Monoclinic CaMgAsN3 from first principles

CaMgAsN3 was derived from Mg2AsN3 (Cmc21; itself a constructed crystal) by replacing 50% of the Mg by Ca in an ordered pattern.

Structure relaxed by r2SCAN in our DFT code. Also run on that structure: the hybrid HSE06 (our DFT code). Relaxed separately: PBEsol (our DFT code) and the machine-learned potential PET-OMat-S.

Computing times, on virtual CPUs of a shared AMD EPYC server
Method | k-points | One run
r2SCAN (our DFT code) | 5×5×5 | 87 s on 1 CPU
PBEsol (our DFT code) | 5×5×5 | 52 s on 1 CPU
r2SCAN+D4 (our DFT code) | 5×5×5 | 47 s on 1 CPU
rMGGAC (VASP) | 5×5×5 | not given
HSE06 (our DFT code) | 3×3×3 | 48 s on 1 CPU
DD-RSH-CAM (our DFT code) | 3×3×3 | 71 s on 1 CPU
PET-OMat-S | n/a | under 1 s on 1 CPU
One run is the wall time to compute the 12-atom cell from scratch, at fixed geometry with those k-points, plus any analysis of its bands, orbitals and charges, which differs between methods. One run of DD-RSH-CAM (our DFT code) leaves out the run for its permittivity.

data_CaMgAsN3
_symmetry_space_group_name_H-M 'P21'
_symmetry_Int_Tables_number 4
_cell_length_a 6.004
_cell_length_b 5.114
_cell_length_c 6.028
_cell_angle_alpha 90
_cell_angle_beta 119.67
_cell_angle_gamma 90
loop_
_atom_site_label
_atom_site_fract_x
_atom_site_fract_y
_atom_site_fract_z
N1 0.5899 0.3547 0.6362
N2 0.0348 0.4561 0.3005
N3 0.379 0.3976 0.0751
Ca1 0.0017 0.4698 0.6837
Mg1 0.34 0.9979 0.0074
As1 0.3441 0.4984 0.3341

Ca has 5 N at 2.35 to 2.64 Å; Mg has 4 N at 2.05 to 2.11 Å; As has 4 N at 1.75 to 1.85 Å.

Property | r2SCAN | HSE06 | PBEsol | PET-OMat-S
Band gap (eV) | 3.29 | 4.11 | 2.74 | n/a
Formation energy (eV/atom) | −0.723 | n/a | −0.645 | −0.594
Volume per atom (Å³) | 13.40 | n/a | 13.37 | 13.84
Mean static permittivity | 10.0 | n/a | 10.7 | n/a
Bulk modulus (GPa) | n/a | n/a | 122 | 113
Harmonic-mean electron mass (m_e) | 0.328 | n/a | 0.318 | n/a
Harmonic-mean hole mass (m_e) | 2.04 | n/a | 2.37 | n/a
Long-wavelength refractive index | 2.14 | n/a | 2.23 | n/a

In r2SCAN the gap is indirect; the valence edge is mainly N p.

At 0 K, r2SCAN finds no imaginary vibration at the zone centre.